Relaxed structures: P-1 Bi4O7(010) on P-3m1 AgScSe2(0001)

1 cell of Bi4O7(010) on 4 of AgScSe2(0001), with [100] along [01-10]; the film is strained by +0.8% and −1.1% in the plane and +0.5% along its normal. The learned potential PET-MAD placed the film on the substrate, for up to three pairs of terminations. DFT then relaxed up to 6 Å on each side of the interface, with the rest of the substrate held and the rest of the film rigid, and the same atoms of each slab alone.

The interface (16 Ag, 32 Bi, 56 O, 16 Sc and 32 Se atoms), relaxed in r2SCAN+rVV10:
152
Lattice="-5.8276 -3.3646 0 3.8851 -6.7291 0 0 0 67.2" pbc="T T F"
Ag 3.863 -6.73 7.603
Ag 1.921 -3.366 7.603
Se 1.909 -7.864 8.934
Se -1.906 -7.823 8.931
Se -3.848 -4.459 8.931
Se -0.033 -4.499 8.934
Sc 0.041 -6.697 10.435
Sc -1.902 -3.333 10.435
Sc 3.848 -6.746 10.527
Sc 1.905 -3.381 10.527
Se 0.007 -8.966 11.965
Se -1.936 -5.601 11.965
Se 1.942 -5.605 12.037
Se 0 -2.241 12.037
Ag 0 -6.729 13.765
Ag -1.942 -3.365 13.765
Ag 1.942 -3.365 13.765
Ag 0 0 13.765
Se -1.943 -7.851 15.523
Se -3.885 -4.486 15.523
Se 0 -4.486 15.523
Se -1.942 -1.122 15.523
Sc 0 -6.729 17.061
Sc -1.942 -3.365 17.061
Sc 1.942 -3.365 17.061
Sc 0 0 17.061
Se -1.943 -5.608 18.598
Se 1.942 -5.608 18.598
Se -3.885 -2.243 18.598
Se 0 -2.243 18.598
Ag 0 -6.729 20.356
Ag -1.942 -3.365 20.356
Ag 1.942 -3.365 20.356
Ag 0 0 20.356
Se -1.943 -7.851 22.114
Se -3.885 -4.486 22.114
Se 0 -4.486 22.114
Se -1.942 -1.122 22.114
Sc 0 -6.729 23.652
Sc -1.942 -3.365 23.652
Sc 1.942 -3.365 23.652
Sc 0 0 23.652
Se -1.943 -5.608 25.189
Se 1.942 -5.608 25.189
Se -3.885 -2.243 25.189
Se 0 -2.243 25.189
Ag 0 -6.729 26.947
Ag -1.942 -3.365 26.947
Ag 1.942 -3.365 26.947
Ag 0 0 26.947
Se -1.944 -7.847 28.694
Se -3.872 -4.475 28.707
Se 0.011 -4.468 28.696
Se -1.912 -1.12 28.688
Sc -0.006 -6.751 30.204
Sc 1.93 -3.357 30.242
Sc -5.797 -3.346 30.245
Sc -1.92 -3.344 30.233
Se -1.931 -5.595 31.714
Se 1.903 -5.635 31.702
Se -3.807 -2.233 31.768
Se 0.021 -2.187 31.821
Bi -2.059 -8 33.824
Ag -4.276 -4.735 33.885
Ag -1.895 -1.474 33.964
Bi -0.306 -4.587 34.173
O -0.532 -6.663 34.71
O -2.263 -3.884 34.721
O 3.699 -6.514 34.875
O 2.123 -3.884 34.968
O -0.124 -4.266 36.421
O -1.783 -1.52 36.445
O -4.47 -4.958 36.506
Bi -2.342 -3.67 36.887
Bi -0.207 -0.252 36.93
Bi -0.043 -6.871 36.98
Bi 1.806 -3.572 37.028
O -0.565 -9.007 37.198
O -2.126 -6.195 37.434
O 2.226 -5.569 37.579
O -0.242 -0.702 38.988
O 1.36 -3.445 39.06
O 0.015 -6.612 39.25
O -1.659 -3.606 39.437
Bi 1.803 -5.829 40.142
Bi -3.798 -2.353 40.127
Bi -1.783 -5.677 40.329
Bi -0.068 -2.426 40.337
O 1.669 -7.894 41.058
O 0.004 -4.909 41.265
O -1.364 -8.129 41.413
O -3.69 -4.143 41.402
O -2.178 -5.956 42.893
O 2.173 -5.325 42.998
O 0.595 -2.546 43.165
Bi -1.66 -1.1 43.442
Bi -1.742 -7.945 43.474
Bi 0.12 -4.692 43.512
Bi -3.684 -4.578 43.478
O -2.135 -3.248 43.795
O 0.168 -7.2 43.95
O -5.2 -3.208 44.058
O -2.122 -7.758 45.535
O -3.674 -5.009 45.555
O 2.34 -7.603 45.691
O 0.68 -4.626 45.892
Bi -5.583 -3.477 46.63
Bi -1.472 -3.366 46.616
Bi -3.569 -6.803 46.825
Bi 0.544 -6.69 46.817
O 0.111 -2.178 47.546
O 2.33 -5.922 47.754
O -1.364 -5.156 47.89
O -2.923 -2.413 47.902
O 0.148 -6.968 49.381
O -1.328 -9.703 49.486
O -2.907 -6.923 49.653
Bi 0.666 -2.112 49.931
Bi 2.447 -5.705 50.001
Bi -1.358 -5.591 49.966
Bi -3.301 -2.228 49.963
O 0.192 -4.261 50.283
O -1.391 -1.484 50.438
O -2.873 -4.22 50.546
O 0.205 -8.771 52.023
O -1.348 -6.022 52.043
O 0.781 -1.887 52.179
O 3.006 -5.639 52.381
Bi -3.257 -4.49 53.118
Bi 0.855 -4.379 53.104
Bi -1.242 -7.816 53.313
Bi -1.015 -0.974 53.305
O -3.39 -6.555 54.034
O -5.075 -3.561 54.272
O 0.964 -6.193 54.358
O -0.588 -3.351 54.364
O -1.423 -1.253 55.86
O -2.937 -3.961 56.023
O -0.65 -7.89 56.079
Bi 0.96 -6.584 56.437
Bi -1.048 -3.255 56.397
Bi -5.07 -3.267 56.48
Bi -2.68 -6.509 56.578
O 2.575 -5.345 56.718
O -0.577 -5.23 56.834
O 0.866 -2.539 57.057
O 0.82 -7.203 58.441
O -1.301 -2.9 58.499
O -2.825 -6.318 58.734
O -4.361 -3.54 58.903
Bi 1.144 -2.306 59.197
Bi -2.907 -2.162 59.568

The strained slab of P-1 Bi4O7(010) alone (32 Bi and 56 O atoms), relaxed in r2SCAN+rVV10:
88
Lattice="-5.8276 -3.3646 0 3.8851 -6.7291 0 0 0 40.32" pbc="T T F"
Bi -2.157 -7.998 7.309
Bi -0.373 -4.494 7.702
O -0.729 -6.61 7.985
O -2.226 -3.826 8.165
O 2.081 -3.884 8.382
O -1.997 -9.667 8.455
O -0.086 -4.264 9.829
O -4.467 -4.935 10.045
O -1.781 -1.471 10.183
Bi -2.381 -3.653 10.31
Bi 0.02 -6.901 10.418
Bi -0.177 -0.217 10.449
Bi 1.83 -3.546 10.478
O -0.502 -9.008 10.797
O -2.103 -6.207 10.848
O 2.22 -5.542 11.035
O 1.363 -3.427 12.5
O -0.165 -0.609 12.525
O 0.036 -6.599 12.61
O -1.656 -3.617 12.868
Bi 1.804 -5.827 13.581
Bi -3.797 -2.351 13.566
Bi -1.782 -5.675 13.768
Bi -0.067 -2.424 13.775
O 1.67 -7.892 14.496
O 0.004 -4.907 14.704
O -3.69 -4.141 14.841
O -1.364 -8.127 14.852
O -2.178 -5.954 16.332
O 2.174 -5.323 16.437
O 0.595 -2.544 16.604
Bi -1.741 -7.943 16.913
Bi -3.683 -4.576 16.917
Bi -1.66 -1.098 16.881
Bi 0.121 -4.69 16.951
O -2.134 -3.246 17.233
O 0.169 -7.198 17.389
O -5.199 -3.206 17.497
O -2.121 -7.756 18.974
O -3.674 -5.007 18.994
O 2.341 -7.601 19.13
O 0.681 -4.624 19.331
Bi -5.582 -3.475 20.069
Bi -1.471 -3.364 20.054
Bi -3.568 -6.801 20.264
Bi 0.545 -6.688 20.256
O 0.111 -2.176 20.985
O 2.331 -5.92 21.192
O -1.363 -5.154 21.329
O -2.922 -2.411 21.34
O 0.149 -6.966 22.82
O -1.327 -9.701 22.925
O -2.906 -6.921 23.092
Bi 2.447 -5.703 23.439
Bi -1.357 -5.589 23.405
Bi -3.3 -2.226 23.401
Bi 0.667 -2.11 23.369
O 0.192 -4.259 23.722
O -1.39 -1.482 23.877
O -2.873 -4.218 23.985
O 0.205 -8.769 25.462
O -1.347 -6.02 25.482
O 0.782 -1.885 25.618
O 3.007 -5.637 25.82
Bi 0.855 -4.377 26.543
Bi -3.256 -4.488 26.557
Bi -1.014 -0.972 26.744
Bi -1.242 -7.814 26.752
O -3.39 -6.553 27.473
O -5.074 -3.558 27.711
O 0.964 -6.191 27.797
O -0.587 -3.349 27.803
O -1.422 -1.251 29.299
O -0.649 -7.888 29.518
O -2.936 -3.959 29.462
Bi -1.047 -3.253 29.836
Bi 0.961 -6.582 29.876
Bi -5.069 -3.265 29.919
Bi -2.679 -6.507 30.017
O 2.575 -5.343 30.156
O -0.576 -5.228 30.273
O 0.866 -2.537 30.496
O 0.82 -7.201 31.88
O -1.3 -2.898 31.937
O -2.824 -6.316 32.172
O -4.36 -3.538 32.341
Bi 1.145 -2.304 32.635
Bi -2.906 -2.16 33.006

The interface (16 Ag, 32 Bi, 56 O, 16 Sc and 32 Se atoms), relaxed in r2SCAN+rVV10:
152
Lattice="-5.8276 -3.3646 0 3.8851 -6.7291 0 0 0 67.2" pbc="T T F"
Ag 3.863 -6.73 7.564
Ag 1.921 -3.366 7.564
Se 1.909 -7.864 8.895
Se -1.906 -7.823 8.892
Se -3.848 -4.459 8.892
Se -0.033 -4.499 8.895
Sc 0.041 -6.697 10.396
Sc -1.902 -3.333 10.396
Sc 3.848 -6.746 10.488
Sc 1.905 -3.381 10.488
Se 0.007 -8.966 11.927
Se -1.936 -5.601 11.927
Se 1.942 -5.605 11.998
Se 0 -2.241 11.998
Ag 0 -6.729 13.726
Ag -1.942 -3.365 13.726
Ag 1.942 -3.365 13.726
Ag 0 0 13.726
Se -1.943 -7.851 15.484
Se -3.885 -4.486 15.484
Se 0 -4.486 15.484
Se -1.942 -1.122 15.484
Sc 0 -6.729 17.022
Sc -1.942 -3.365 17.022
Sc 1.942 -3.365 17.022
Sc 0 0 17.022
Se -1.943 -5.608 18.56
Se 1.942 -5.608 18.56
Se -3.885 -2.243 18.56
Se 0 -2.243 18.56
Ag 0 -6.729 20.317
Ag -1.942 -3.365 20.317
Ag 1.942 -3.365 20.317
Ag 0 0 20.317
Se -1.943 -7.851 22.075
Se -3.885 -4.486 22.075
Se 0 -4.486 22.075
Se -1.942 -1.122 22.075
Sc 0 -6.729 23.613
Sc -1.942 -3.365 23.613
Sc 1.942 -3.365 23.613
Sc 0 0 23.613
Se -1.943 -5.608 25.151
Se 1.942 -5.608 25.151
Se -3.885 -2.243 25.151
Se 0 -2.243 25.151
Ag 0 -6.729 26.908
Ag -1.942 -3.365 26.908
Ag 1.942 -3.365 26.908
Ag 0 0 26.908
Se 1.941 -7.84 28.636
Se 0.006 -4.492 28.636
Se -1.969 -7.865 28.694
Se -3.918 -4.503 28.672
Sc -1.922 -3.351 30.124
Sc 0 -6.73 30.163
Sc 1.906 -3.376 30.243
Sc -0.026 -0.021 30.246
Se -1.961 -5.547 31.648
Se -3.839 -2.287 31.656
Se 1.885 -5.64 31.776
Se -0.061 -2.274 31.789
Bi -1.595 -7.65 33.754
Ag 0.211 -4.338 33.833
Ag -1.709 -1.006 33.877
Bi -3.68 -4.391 34.157
O 0.046 -6.678 34.602
O -1.927 -3.388 34.689
O -1.375 -9.518 34.886
O -3.062 -6.538 34.95
O -3.987 -4.542 36.422
O 0.429 -3.836 36.433
O -1.196 -1.058 36.419
Bi 0.422 -6.428 36.837
Bi -1.612 -3.185 36.868
Bi -1.602 -9.873 36.976
Bi -3.514 -6.52 37.03
O -0.068 -8.542 37.329
O -1.625 -5.764 37.426
O 2.718 -5.152 37.48
O -5.556 -3.659 38.991
O -3.919 -6.356 39.059
O 0.536 -6.191 39.198
O -1.142 -3.204 39.405
Bi 2.307 -5.431 40.125
Bi -3.295 -1.955 40.11
Bi -1.279 -5.28 40.311
Bi 0.436 -2.028 40.319
O 2.173 -7.496 41.04
O 0.507 -4.511 41.248
O -0.861 -7.731 41.396
O -3.187 -3.746 41.385
O -1.675 -5.558 42.875
O 2.677 -4.928 42.98
O 1.098 -2.148 43.148
Bi -1.157 -0.702 43.425
Bi -1.239 -7.547 43.457
Bi 0.624 -4.295 43.495
Bi -3.181 -4.18 43.461
O -1.631 -2.851 43.777
O 0.671 -6.803 43.933
O -4.697 -2.81 44.041
O -1.619 -7.36 45.518
O -3.171 -4.611 45.537
O 2.843 -7.205 45.674
O 1.183 -4.228 45.875
Bi -5.08 -3.079 46.613
Bi -0.968 -2.968 46.598
Bi -3.066 -6.405 46.807
Bi 1.047 -6.292 46.799
O 0.614 -1.78 47.528
O 2.833 -5.524 47.736
O -0.861 -4.758 47.873
O -2.42 -2.015 47.884
O 0.651 -6.571 49.364
O -0.825 -9.305 49.469
O -2.403 -6.525 49.636
Bi -0.854 -5.193 49.949
Bi -4.658 -5.079 49.913
Bi -2.798 -1.831 49.945
Bi 2.95 -5.307 49.983
O 0.695 -3.863 50.265
O -0.888 -1.086 50.421
O -2.37 -3.823 50.529
O 0.708 -8.373 52.006
O -0.845 -5.624 52.026
O -4.543 -4.854 52.162
O -2.318 -8.606 52.363
Bi -2.753 -4.092 53.101
Bi 1.358 -3.981 53.086
Bi -0.739 -7.418 53.295
Bi -0.512 -0.576 53.288
O -2.887 -6.157 54.017
O -4.574 -3.186 54.24
O -0.179 -3.037 54.301
O 1.406 -5.753 54.365
O -0.948 -0.843 55.876
O -2.415 -3.595 56.03
O -0.132 -7.51 56.108
Bi -0.542 -2.822 56.332
Bi 1.435 -6.231 56.386
Bi -2.449 -6.162 56.604
Bi -4.509 -2.935 56.654
O -2.841 -8.324 56.783
O -4.508 -5.489 56.845
O 0.029 -4.76 57.043
O 1.25 -6.603 58.549
O -0.99 -2.764 58.494
O -1.99 -5.875 58.762
O -4.025 -2.626 58.828
Bi -0.29 -4.906 59.163
Bi -2.458 -1.708 59.611

The strained slab of P-1 Bi4O7(010) alone (32 Bi and 56 O atoms), relaxed in r2SCAN+rVV10:
88
Lattice="-5.8276 -3.3646 0 3.8851 -6.7291 0 0 0 40.32" pbc="T T F"
Bi -1.596 -7.66 7.249
Bi -3.766 -4.457 7.719
O -0.055 -6.75 8.088
O -2.063 -3.489 8.104
O -1.416 -9.477 8.329
O -3.052 -6.611 8.376
O -4.078 -4.606 9.835
O 0.456 -3.859 10.003
O -1.189 -1.056 10.066
Bi 0.446 -6.435 10.231
Bi -1.585 -3.193 10.263
Bi -1.604 -9.861 10.481
Bi -3.504 -6.549 10.523
O -0.048 -8.57 10.764
O -1.632 -5.784 10.847
O 2.72 -5.161 10.982
O -3.88 -6.322 12.542
O -5.455 -3.616 12.495
O 0.522 -6.182 12.632
O -1.153 -3.206 12.823
Bi 2.291 -5.432 13.579
Bi -3.31 -1.957 13.565
Bi -1.294 -5.281 13.766
Bi 0.421 -2.029 13.774
O 2.158 -7.497 14.495
O 0.492 -4.513 14.702
O -3.202 -3.747 14.839
O -0.876 -7.733 14.851
O -1.69 -5.559 16.33
O 2.661 -4.929 16.435
O 1.083 -2.149 16.602
Bi -1.254 -7.548 16.912
Bi 0.608 -4.296 16.949
Bi -3.196 -4.182 16.915
Bi -1.172 -0.703 16.879
O -1.647 -2.852 17.232
O 0.656 -6.804 17.387
O -4.712 -2.811 17.495
O -1.634 -7.361 18.972
O -3.186 -4.612 18.992
O 2.828 -7.207 19.128
O 1.168 -4.229 19.33
Bi -5.095 -3.081 20.067
Bi -0.983 -2.969 20.053
Bi -3.081 -6.407 20.262
Bi 1.032 -6.294 20.254
O 0.599 -1.781 20.983
O 2.818 -5.525 21.191
O -0.876 -4.76 21.328
O -2.435 -2.016 21.339
O 0.636 -6.572 22.818
O -0.84 -9.306 22.923
O -2.418 -6.526 23.09
Bi 2.935 -5.309 23.438
Bi -0.87 -5.194 23.404
Bi -4.674 -5.08 23.368
Bi -2.813 -1.832 23.4
O 0.68 -3.865 23.72
O -0.903 -1.088 23.875
O -2.385 -3.824 23.983
O 0.693 -8.374 25.46
O -0.86 -5.625 25.48
O -4.558 -4.855 25.617
O -2.333 -8.607 25.818
Bi 1.343 -3.982 26.541
Bi -2.768 -4.093 26.556
Bi -0.527 -0.577 26.742
Bi -0.754 -7.42 26.75
O -2.902 -6.159 27.471
O -4.589 -3.187 27.695
O 1.39 -5.754 27.82
O -0.195 -3.038 27.755
O -0.964 -0.844 29.33
O -2.43 -3.596 29.485
O -0.147 -7.511 29.563
Bi 1.42 -6.232 29.84
Bi -0.558 -2.824 29.786
Bi -2.465 -6.163 30.058
Bi -4.524 -2.936 30.109
O -2.856 -8.325 30.238
O -4.523 -5.49 30.299
O 0.014 -4.761 30.497
O -1.005 -2.765 31.949
O 1.235 -6.604 32.004
O -2.006 -5.876 32.216
O -4.04 -2.627 32.282
Bi -0.305 -4.907 32.618
Bi -2.473 -1.709 33.066
